Na2PbPBr (Cmmm)

Na2PbPBr was derived from K2PbPCl (Cmmm; itself a randomly generated crystal) by replacing Cl by Br, then replacing K by Na.

We optimised the atoms and lattice with plane-wave r2SCAN in VASP, keeping the symmetry. For comparison we relaxed it with PBE (VASP) and the machine-learned potential PET-OMAD-S.

Computing times, on virtual CPUs of a shared server
Method | k-points | One run
r2SCAN (VASP) | 6×6×7 | not given
r2SCAN (GPAW) | 6×6×7 | 3.5 min on 2 CPUs
PBE (VASP) | 6×6×7 | not given
PET-OMAD-S | n/a | under 1 s on 1 CPU
One run is the wall time to compute the 5-atom cell from scratch, at fixed geometry with those k-points, plus any analysis of its bands, orbitals and charges, which differs between methods.

A machine-learned potential finds that this structure, once disturbed, distorts and gains at least 119 meV per atom. The density of states is a broadened average over interpolated bands, and can be 20% or more from the value at the Fermi level itself. The orbitals' densities at the program's own Fermi level add up to more than the r2SCAN density of states. Two such values in three are over 10% too low, and some by half. The formation energy's elemental references include the Br2 molecule and orthorhombic P.

Property | Method and value
Formation energy (eV/atom) | r2SCAN gives −0.597, PBE gives −0.473, PET-OMAD-S gives −0.452
Volume per atom (Å³) | r2SCAN gives 28.75, PBE gives 29.62, PET-OMAD-S gives 28.30
Density of states at E_F (states/eV per atom) | r2SCAN gives 0.15, PBE gives 0.19

It has no band gap in r2SCAN, and the states at the Fermi level are mainly Pb p. With 9×9×9 k-points in place of 6×6×7, r2SCAN gives a density of states at E_F of 0.23 states/eV per atom. SCAN in the program VASP has no result, as its relaxation didn't settle in 14 steps.

At 0 K, PBE finds almost no stiffness against one strain.

data_Na2PbPBr
_symmetry_space_group_name_H-M 'Cmmm'
_symmetry_Int_Tables_number 65
_cell_length_a 6.208
_cell_length_b 8.692
_cell_length_c 5.328
_cell_angle_alpha 90
_cell_angle_beta 90
_cell_angle_gamma 90
loop_
_atom_site_label
_atom_site_fract_x
_atom_site_fract_y
_atom_site_fract_z
P1 0 0.5 0.5
Br1 0 0 0
Na1 0 0.1714 0.5
Pb1 0 0.5 0